Monoclinic LaSeO3Cl from first principles

This crystal was modelled from LaSeO3F (P21/m; itself a constructed crystal) by replacing F by Cl.

Method
The DFT code relaxed the cell in HSE06, with the DFT code's soft PAW datasets, plane waves to 420 eV, Gaussian smearing of 0.02 eV. A copy was also relaxed with r2SCAN, the machine-learned potential SevenNet-l3i5+D3(BJ) and r2SCAN+D4.

Computing times, on virtual CPUs of a shared AMD EPYC server
Method | k-points | One run
HSE06 | 5×3×4 | 82 s on 2 CPUs
r2SCAN | 5×3×4 | 58 s on 1 CPU
r2SCAN+D4 | 5×3×4 | 42 s on 1 CPU
HISS | 4×2×3 | 1.9 min on 1 CPU
SevenNet-l3i5+D3(BJ) | n/a | under 1 s on 1 CPU
One run is the wall time to compute the 12-atom cell from scratch, at fixed geometry with those k-points, plus any analysis of its bands, orbitals and charges, which differs between methods. Semilocal runs correct the energies, forces and stresses of HISS for a coarse k-mesh, and a single run's time leaves them out.

The cell's proportions changed by 24% as it relaxed.

Properties
Property | HSE06 | r2SCAN | SevenNet-l3i5+D3(BJ) | r2SCAN+D4
Band gap (eV) | 6.35 | 5.14 | n/a | 5.15
Formation energy (eV/atom) | −2.113 | −2.194 | −2.069 | −2.222
Volume per atom (Å³) | 23.57 | 23.60 | 23.26 | 23.32
Mean static permittivity | n/a | n/a | n/a | 8.8
Bulk modulus (GPa) | n/a | n/a | 32 | n/a
Mean electronic permittivity | n/a | n/a | n/a | 2.89

Stability
At 0 K, HSE06 finds no imaginary vibration at the zone centre.

Structure
data_LaSeO3Cl
_symmetry_space_group_name_H-M 'P21/m'
_symmetry_Int_Tables_number 11
_cell_length_a 5.711
_cell_length_b 7.345
_cell_length_c 6.758
_cell_angle_alpha 90
_cell_angle_beta 93.87
_cell_angle_gamma 90
loop_
_atom_site_label
_atom_site_fract_x
_atom_site_fract_y
_atom_site_fract_z
O1 0.0153 0.75 0.492
O2 0.0708 0.0795 0.1769
Cl1 0.5348 0.75 0.1667
Se1 0.1737 0.25 0.3314
La1 0.0369 0.75 0.1467

La has 2 Cl at 2.84 to 2.88 and 5 O at 2.35 to 2.56 Å; Se has 3 O at 1.66 to 1.71 Å.